Relaxed structures from a DFT study of the Si-terminated fluorite CoSi2(111) / 8.2 F atoms per nm² / Si-terminated fluorite CoSi2(111) junction

They can include metastable forms and reference structures, such as a clean host or a free molecule. Learned potentials proposed many of the starting structures, and made any amorphous part.

One of the parted halves (Co22F4Si44), relaxed in r2SCAN with the first 30 atoms held:
70
Lattice="6.5102 0 0 -3.2551 9.3966 0 0 0 40" pbc="T T F"
Si 2.17 0 6.5
Si 5.425 1.879 6.5
Si 2.17 3.759 6.5
Si -1.085 5.638 6.5
Si 2.17 7.517 6.5
Co 0 0 7.267
Co 3.255 1.879 7.267
Co 0 3.759 7.267
Co 3.255 5.638 7.267
Co 0 7.517 7.267
Si 4.34 0 8.034
Si 1.085 1.879 8.034
Si 4.34 3.759 8.034
Si 1.085 5.638 8.034
Si -2.17 7.517 8.034
Si 0 0 9.569
Si 3.255 1.879 9.569
Si 0 3.759 9.569
Si 3.255 5.638 9.569
Si 0 7.517 9.569
Co 4.34 0 10.336
Co 1.085 1.879 10.336
Co 4.34 3.759 10.336
Co 1.085 5.638 10.336
Co -2.17 7.517 10.336
Si 2.17 0 11.103
Si 5.425 1.879 11.103
Si 2.17 3.759 11.103
Si -1.085 5.638 11.103
Si 2.17 7.517 11.103
Si 1.084 1.885 12.63
Si 4.34 3.759 12.626
Si 1.078 5.653 12.633
Si -2.167 7.518 12.625
Si 1.079 9.385 12.638
Co 2.158 0.002 13.424
Co 5.42 1.872 13.402
Co 2.171 3.774 13.404
Co -1.094 5.636 13.425
Co 2.177 7.518 13.434
Si 3.248 1.882 14.149
Si -0.004 3.758 14.147
Si 3.255 5.649 14.174
Si 0.001 7.517 14.169
Si 3.248 9.391 14.174
Si 5.43 1.866 15.607
Si 2.192 3.795 15.612
Si -1.087 5.637 15.675
Si 2.168 7.521 15.703
Si -1.09 9.392 15.676
Co 3.276 1.921 16.515
Co 0.029 3.752 16.509
Co -0.019 7.511 16.501
Co 3.272 5.676 16.642
Co 3.245 9.379 16.63
Si 1.121 1.838 17.029
Si 4.397 3.779 17.148
Si -2.125 7.542 17.142
Si 0.985 9.352 17.116
Si 1.015 5.698 17.17
Co 5.419 1.825 17.982
Co 2.076 3.725 18.01
Si 3.161 5.385 18.774
Si 6.413 0.078 18.895
Si 0.085 3.44 18.879
Si 3.441 2.187 18.985
F 2.309 8.42 19.747
F 1.218 0.206 19.799
F -0.444 4.37 20.069
F 3.617 5.978 20.159

One of the parted halves (Co20FSi40), relaxed in r2SCAN with the first 30 atoms held:
61
Lattice="6.5102 0 0 -3.2551 9.3966 0 0 0 40" pbc="T T F"
Si 1.104 1.873 26.74
Si 4.359 3.752 26.74
Si 1.104 5.632 26.74
Si -2.151 7.511 26.74
Si 1.104 9.39 26.74
Co 5.444 1.873 27.507
Co 2.189 3.752 27.507
Co -1.066 5.632 27.507
Co 2.189 7.511 27.507
Co -1.066 9.39 27.507
Si 3.274 1.873 28.275
Si 0.019 3.752 28.275
Si 3.274 5.632 28.275
Si 0.019 7.511 28.275
Si -3.236 9.39 28.275
Si 5.444 1.873 29.809
Si 2.189 3.752 29.809
Si -1.066 5.632 29.809
Si 2.189 7.511 29.809
Si -1.066 9.39 29.809
Co 3.274 1.873 30.576
Co 0.019 3.752 30.576
Co 3.274 5.632 30.576
Co 0.019 7.511 30.576
Co -3.236 9.39 30.576
Si 1.104 1.873 31.344
Si 4.359 3.752 31.344
Si 1.104 5.632 31.344
Si -2.151 7.511 31.344
Si 1.104 9.39 31.344
F 2.175 7.505 19.077
Si 2.197 7.504 20.684
Si 5.449 1.865 20.766
Si 2.193 3.75 20.766
Si -1.073 5.624 20.792
Si -1.072 9.388 20.793
Co 0.023 0.002 21.448
Co 3.276 1.874 21.4
Co 0.021 3.744 21.4
Co 3.279 5.615 21.449
Co 0.011 7.507 21.446
Si 1.107 5.631 22.12
Si -2.17 7.507 22.13
Si 1.107 9.384 22.121
Si 1.111 1.882 22.153
Si 4.367 3.736 22.154
Si 3.273 1.869 23.688
Si 0.018 3.748 23.688
Si 3.27 5.628 23.712
Si 0.02 7.507 23.71
Si -3.24 9.385 23.712
Co 1.107 1.873 24.448
Co 4.362 3.743 24.449
Co 1.099 5.628 24.438
Co -2.156 7.507 24.442
Co 1.099 9.385 24.438
Si 5.446 1.867 25.194
Si 2.19 3.751 25.194
Si -1.069 5.627 25.193
Si 2.185 7.507 25.206
Si -1.068 9.387 25.193

One of the parted halves (Co22F4Si44), relaxed in r2SCAN with the first 30 atoms held:
70
Lattice="6.5102 0 0 -3.2551 9.3966 0 0 0 40" pbc="T T F"
Si 2.17 0 6.5
Si 5.425 1.879 6.5
Si 2.17 3.759 6.5
Si -1.085 5.638 6.5
Si 2.17 7.517 6.5
Co 0 0 7.267
Co 3.255 1.879 7.267
Co 0 3.759 7.267
Co 3.255 5.638 7.267
Co 0 7.517 7.267
Si 4.34 0 8.034
Si 1.085 1.879 8.034
Si 4.34 3.759 8.034
Si 1.085 5.638 8.034
Si -2.17 7.517 8.034
Si 0 0 9.569
Si 3.255 1.879 9.569
Si 0 3.759 9.569
Si 3.255 5.638 9.569
Si 0 7.517 9.569
Co 4.34 0 10.336
Co 1.085 1.879 10.336
Co 4.34 3.759 10.336
Co 1.085 5.638 10.336
Co -2.17 7.517 10.336
Si 2.17 0 11.103
Si 5.425 1.879 11.103
Si 2.17 3.759 11.103
Si -1.085 5.638 11.103
Si 2.17 7.517 11.103
Si 1.075 1.871 12.63
Si 4.343 3.758 12.633
Si 1.091 5.654 12.638
Si -2.167 7.522 12.635
Si 1.069 9.394 12.639
Co 2.153 0.002 13.437
Co 5.42 1.872 13.416
Co 2.167 3.75 13.378
Co -1.078 5.645 13.406
Co 2.171 7.535 13.425
Si 3.254 5.645 14.134
Si 3.243 1.875 14.171
Si -0.001 3.765 14.151
Si -0.002 7.526 14.184
Si 3.249 9.39 14.2
Si 5.431 1.857 15.623
Si 2.167 3.77 15.586
Si -1.085 5.658 15.664
Si 2.173 7.517 15.698
Si -1.11 9.379 15.706
Co 0.03 3.756 16.521
Co 3.241 5.611 16.468
Co -0.034 7.519 16.519
Co 3.267 1.899 16.551
Co 3.239 9.374 16.671
Si 1.132 1.853 17.081
Si 4.391 3.825 17.069
Si 0.999 9.356 17.131
Si 1.039 5.71 17.162
Si -2.181 7.469 17.228
Co 5.429 1.905 17.975
Co 2.185 3.81 17.984
Si 3.136 5.733 18.802
Si 0.178 3.478 18.885
Si 6.319 0.142 18.95
Si 3.523 2.34 18.972
F 1.138 0.203 19.828
F 2.14 8.59 19.841
F -0.389 4.419 20.049
F 3.207 1.763 20.413

One of the parted halves (Co20FSi40), relaxed in r2SCAN with the first 30 atoms held:
61
Lattice="6.5102 0 0 -3.2551 9.3966 0 0 0 40" pbc="T T F"
Si 1.104 1.873 26.74
Si 4.359 3.752 26.74
Si 1.104 5.632 26.74
Si -2.151 7.511 26.74
Si 1.104 9.39 26.74
Co 5.444 1.873 27.507
Co 2.189 3.752 27.507
Co -1.066 5.632 27.507
Co 2.189 7.511 27.507
Co -1.066 9.39 27.507
Si 3.274 1.873 28.275
Si 0.019 3.752 28.275
Si 3.274 5.632 28.275
Si 0.019 7.511 28.275
Si -3.236 9.39 28.275
Si 5.444 1.873 29.809
Si 2.189 3.752 29.809
Si -1.066 5.632 29.809
Si 2.189 7.511 29.809
Si -1.066 9.39 29.809
Co 3.274 1.873 30.576
Co 0.019 3.752 30.576
Co 3.274 5.632 30.576
Co 0.019 7.511 30.576
Co -3.236 9.39 30.576
Si 1.104 1.873 31.344
Si 4.359 3.752 31.344
Si 1.104 5.632 31.344
Si -2.151 7.511 31.344
Si 1.104 9.39 31.344
F -1.073 5.631 19.077
Si -1.056 5.628 20.684
Si 5.449 1.871 20.766
Si 2.183 3.746 20.792
Si 2.183 7.51 20.792
Si -1.061 9.383 20.766
Co 3.276 1.865 21.4
Co 0.024 3.737 21.448
Co 3.267 5.629 21.446
Co 0.025 7.521 21.449
Co -3.234 9.392 21.399
Si 4.363 3.753 22.12
Si 1.086 5.629 22.13
Si -2.147 7.506 22.12
Si 4.367 0.004 22.154
Si 1.112 1.858 22.154
Si 3.273 1.869 23.689
Si 0.015 3.749 23.712
Si 3.275 5.628 23.71
Si 0.016 7.506 23.713
Si -3.237 9.387 23.688
Co 1.107 1.865 24.449
Co 4.354 3.749 24.438
Co 1.099 5.627 24.443
Co -2.156 7.506 24.438
Co 1.108 9.391 24.449
Si 5.446 1.872 25.194
Si 2.187 3.748 25.193
Si -1.07 5.628 25.206
Si 2.187 7.508 25.193
Si -1.064 9.384 25.194

One of the parted halves (Co22FSi42), relaxed in r2SCAN with the first 30 atoms held:
65
Lattice="6.5102 0 0 -3.2551 9.3966 0 0 0 40" pbc="T T F"
Si 2.17 0 6.5
Si 5.425 1.879 6.5
Si 2.17 3.759 6.5
Si -1.085 5.638 6.5
Si 2.17 7.517 6.5
Co 0 0 7.267
Co 3.255 1.879 7.267
Co 0 3.759 7.267
Co 3.255 5.638 7.267
Co 0 7.517 7.267
Si 4.34 0 8.034
Si 1.085 1.879 8.034
Si 4.34 3.759 8.034
Si 1.085 5.638 8.034
Si -2.17 7.517 8.034
Si 0 0 9.569
Si 3.255 1.879 9.569
Si 0 3.759 9.569
Si 3.255 5.638 9.569
Si 0 7.517 9.569
Co 4.34 0 10.336
Co 1.085 1.879 10.336
Co 4.34 3.759 10.336
Co 1.085 5.638 10.336
Co -2.17 7.517 10.336
Si 2.17 0 11.103
Si 5.425 1.879 11.103
Si 2.17 3.759 11.103
Si -1.085 5.638 11.103
Si 2.17 7.517 11.103
Si 4.337 0.001 12.642
Si 1.087 1.883 12.634
Si 4.338 3.767 12.639
Si 1.08 5.653 12.64
Si -2.17 7.521 12.651
Co 2.168 0.004 13.408
Co 5.427 1.882 13.394
Co 2.168 3.771 13.397
Co -1.088 5.644 13.416
Co 2.168 7.526 13.412
Si 0.006 0 14.188
Si 3.247 1.878 14.17
Si -0.007 3.77 14.167
Si 3.257 5.655 14.185
Si 0.001 7.526 14.188
Si 5.397 1.903 15.61
Si 2.134 3.741 15.611
Si 2.179 0.006 15.697
Si -1.072 5.653 15.701
Si 2.168 7.532 15.699
Co 6.495 0.022 16.501
Co 3.246 1.891 16.509
Co -0.018 3.762 16.523
Co 3.235 5.642 16.492
Co -0.005 7.522 16.51
Si 4.34 3.843 17.134
Si -2.179 7.532 17.07
Si 1.066 9.347 17.21
Si 1.123 1.773 17.272
Si 1.08 5.724 17.252
Co 5.401 1.903 17.915
Co 2.105 3.761 17.905
Si 0.123 3.495 18.84
Si 3.532 2.43 18.955
F -0.347 4.343 20.109

One of the parted halves (Co20F4Si42), relaxed in r2SCAN with the first 30 atoms held:
66
Lattice="6.5102 0 0 -3.2551 9.3966 0 0 0 40" pbc="T T F"
Si 1.104 1.873 26.74
Si 4.359 3.752 26.74
Si 1.104 5.632 26.74
Si -2.151 7.511 26.74
Si 1.104 9.39 26.74
Co 5.444 1.873 27.507
Co 2.189 3.752 27.507
Co -1.066 5.632 27.507
Co 2.189 7.511 27.507
Co -1.066 9.39 27.507
Si 3.274 1.873 28.275
Si 0.019 3.752 28.275
Si 3.274 5.632 28.275
Si 0.019 7.511 28.275
Si -3.236 9.39 28.275
Si 5.444 1.873 29.809
Si 2.189 3.752 29.809
Si -1.066 5.632 29.809
Si 2.189 7.511 29.809
Si -1.066 9.39 29.809
Co 3.274 1.873 30.576
Co 0.019 3.752 30.576
Co 3.274 5.632 30.576
Co 0.019 7.511 30.576
Co -3.236 9.39 30.576
Si 1.104 1.873 31.344
Si 4.359 3.752 31.344
Si 1.104 5.632 31.344
Si -2.151 7.511 31.344
Si 1.104 9.39 31.344
F 3.03 9.323 17.936
F 1.878 5.603 18.191
F 4.104 6.765 18.222
F 3.993 4.261 18.259
Si 3.309 5.556 18.889
Si 0.31 0.563 19.288
Si 2.233 0.008 20.609
Si 5.451 1.921 20.667
Si 2.174 3.701 20.821
Si -1.005 5.624 20.783
Si 2.132 7.493 20.77
Co 3.284 5.614 21.164
Co 3.292 1.866 21.39
Co 0.041 3.752 21.426
Co 0.006 7.522 21.379
Co 3.237 9.294 21.396
Si 4.364 3.761 22.141
Si -2.149 7.49 22.141
Si 4.363 0.002 22.168
Si 1.091 1.806 22.154
Si 1.128 5.636 22.158
Si 3.282 5.626 23.626
Si 3.272 1.877 23.681
Si 0.032 3.746 23.701
Si 0.019 7.516 23.678
Si -3.236 9.38 23.716
Co 4.35 0 24.445
Co 1.104 1.863 24.442
Co 4.359 3.761 24.425
Co 1.129 5.635 24.436
Co -2.15 7.484 24.433
Si 5.44 1.878 25.213
Si 2.194 3.744 25.198
Si -1.047 5.626 25.197
Si 2.191 7.516 25.203
Si -1.073 9.375 25.212

One of the parted halves (Co22F3Si44), relaxed in r2SCAN with the first 30 atoms held:
69
Lattice="6.5102 0 0 -3.2551 9.3966 0 0 0 40" pbc="T T F"
Si 2.17 0 6.5
Si 5.425 1.879 6.5
Si 2.17 3.759 6.5
Si -1.085 5.638 6.5
Si 2.17 7.517 6.5
Co 0 0 7.267
Co 3.255 1.879 7.267
Co 0 3.759 7.267
Co 3.255 5.638 7.267
Co 0 7.517 7.267
Si 4.34 0 8.034
Si 1.085 1.879 8.034
Si 4.34 3.759 8.034
Si 1.085 5.638 8.034
Si -2.17 7.517 8.034
Si 0 0 9.569
Si 3.255 1.879 9.569
Si 0 3.759 9.569
Si 3.255 5.638 9.569
Si 0 7.517 9.569
Co 4.34 0 10.336
Co 1.085 1.879 10.336
Co 4.34 3.759 10.336
Co 1.085 5.638 10.336
Co -2.17 7.517 10.336
Si 2.17 0 11.103
Si 5.425 1.879 11.103
Si 2.17 3.759 11.103
Si -1.085 5.638 11.103
Si 2.17 7.517 11.103
Si 1.071 1.876 12.636
Si 4.353 3.758 12.636
Si 1.096 5.659 12.641
Si -2.171 7.533 12.641
Si 1.061 9.39 12.642
Co 2.149 0.013 13.443
Co 5.409 1.859 13.413
Co 2.183 3.757 13.37
Co -1.078 5.654 13.388
Co 2.17 7.537 13.431
Si 0.004 3.762 14.109
Si 3.256 5.652 14.146
Si 3.24 1.876 14.196
Si -0.004 7.536 14.187
Si 3.253 9.383 14.224
Si 5.441 1.828 15.624
Si 2.168 3.757 15.593
Si -1.076 5.67 15.641
Si 2.134 0.012 15.735
Si 2.181 7.516 15.725
Co 0.049 3.708 16.407
Co 3.229 5.611 16.457
Co -0.033 7.536 16.504
Co 3.248 1.926 16.594
Co 3.254 9.355 16.692
Si 4.415 3.834 16.986
Si 1.112 1.903 17.227
Si 1.012 5.718 17.183
Si 0.996 9.362 17.161
Si -2.163 7.441 17.275
Co 5.42 1.879 17.946
Co 2.106 3.881 17.992
Si -0.3 3.919 18.735
Si 3.907 5.374 18.793
Si 6.328 0.133 18.959
Si 3.534 2.438 18.982
F 2.191 8.524 19.83
F 1.13 0.253 19.857
F 3.229 1.864 20.429

One of the parted halves (Co20F2Si40), relaxed in r2SCAN with the first 30 atoms held:
62
Lattice="6.5102 0 0 -3.2551 9.3966 0 0 0 40" pbc="T T F"
Si 1.104 1.873 26.74
Si 4.359 3.752 26.74
Si 1.104 5.632 26.74
Si -2.151 7.511 26.74
Si 1.104 9.39 26.74
Co 5.444 1.873 27.507
Co 2.189 3.752 27.507
Co -1.066 5.632 27.507
Co 2.189 7.511 27.507
Co -1.066 9.39 27.507
Si 3.274 1.873 28.275
Si 0.019 3.752 28.275
Si 3.274 5.632 28.275
Si 0.019 7.511 28.275
Si -3.236 9.39 28.275
Si 5.444 1.873 29.809
Si 2.189 3.752 29.809
Si -1.066 5.632 29.809
Si 2.189 7.511 29.809
Si -1.066 9.39 29.809
Co 3.274 1.873 30.576
Co 0.019 3.752 30.576
Co 3.274 5.632 30.576
Co 0.019 7.511 30.576
Co -3.236 9.39 30.576
Si 1.104 1.873 31.344
Si 4.359 3.752 31.344
Si 1.104 5.632 31.344
Si -2.151 7.511 31.344
Si 1.104 9.39 31.344
F -1.038 5.677 19.117
F -1.035 9.361 19.117
Si -1.046 5.634 20.721
Si -1.045 9.391 20.721
Si 5.453 1.879 20.818
Si 2.197 3.749 20.818
Si 2.186 7.513 20.843
Co 0.024 0 21.448
Co 3.278 5.631 21.449
Co 3.29 1.885 21.456
Co 0.035 3.746 21.453
Co 0.039 7.514 21.513
Si 4.36 0.012 22.136
Si 1.124 1.861 22.13
Si 4.379 3.771 22.129
Si 1.104 5.62 22.136
Si -2.135 7.514 22.083
Si 3.274 1.87 23.724
Si 0.019 3.753 23.722
Si 3.279 5.629 23.718
Si -3.231 9.391 23.717
Si 0.02 7.509 23.754
Co 1.105 1.868 24.437
Co 4.361 3.755 24.437
Co 1.107 5.627 24.441
Co -2.155 7.51 24.42
Co 1.107 9.393 24.441
Si 5.446 1.875 25.197
Si 2.191 3.749 25.197
Si -1.066 5.632 25.21
Si 2.192 7.51 25.195
Si -1.066 9.388 25.21
